Relaxed structures from a DFT study of an ordered monolayer of the phosphonic acid C11H26NO3P (R-PO(OH)2 → RPO3H* + ½ H2, R = 11-aminoundecyl) on bare Cu(111)

They can include metastable forms, forms that only their symmetry keeps from distorting, and reference structures, such as a clean host or a free molecule. Many lattices were held, and may come from another functional. Learned potentials proposed many of the starting structures, and made any amorphous part.

A slab (11 C, 20 Cu, 25 H, 1 N, 3 O and 1 P atoms), relaxed in rev-vdW-DF2 with the first 10 atoms held:
61
Lattice="-5.035 4.3604 0 -3.7763 -2.1802 0 0 0 42" pbc="T T F"
Cu -3.776 -0.727 1
Cu -1.259 -0.727 1
Cu -7.552 1.453 1
Cu -5.035 1.453 1
Cu -2.518 1.453 1
Cu -2.518 -1.453 3.055
Cu -6.294 0.727 3.055
Cu -3.776 0.727 3.055
Cu -1.259 0.727 3.055
Cu -5.035 2.907 3.055
Cu -5.038 -0.009 5.141
Cu -2.507 -0.032 5.13
Cu -5.038 4.333 5.124
Cu -6.297 2.147 5.192
Cu -3.801 2.162 5.16
Cu -3.767 -0.726 7.173
Cu -1.269 -0.714 7.227
Cu -7.557 1.427 7.222
Cu -2.528 1.41 7.168
Cu -5.051 1.372 7.326
O -4.815 3.907 8.984
O -5.339 1.437 9.416
P -4.886 2.778 10.042
H -6.46 0.75 10.189
O -3.488 2.593 10.745
H -1.999 -1.043 10.789
H -4.366 -1.146 11.219
C -6.06 3.272 11.31
C -0.727 0.252 11.99
H -6.133 2.455 12.05
H -2.799 0.726 12.33
H -3.556 -1.995 12.555
H -5.143 0.58 12.87
C -1.869 0.661 12.921
C -5.41 -0.185 13.625
H -2.032 -0.131 13.678
H -3.701 2.603 13.722
H -4.533 -0.264 14.296
C -2.85 2.468 14.418
H -6.055 2.377 14.499
H -3.16 1.673 15.124
C -6.388 1.582 15.195
H -8.449 2.236 15.251
H -5.546 1.437 15.898
C -7.618 2.064 15.964
H -1.981 -0.224 16.103
H -4.192 3.436 16.634
C -2.342 -1.024 16.777
H -4.404 -0.379 16.792
C -3.584 -0.533 17.521
H -6.561 3.166 17.505
H -2.971 1.541 17.612
H -3.941 -1.32 18.212
H -5.422 1.363 18.215
C -3.353 0.763 18.301
C -4.624 1.284 18.977
H -4.097 3.278 19.043
H -2.564 0.606 19.06
H -4.984 0.544 19.712
N -4.527 2.581 19.658
H -3.917 2.513 20.476
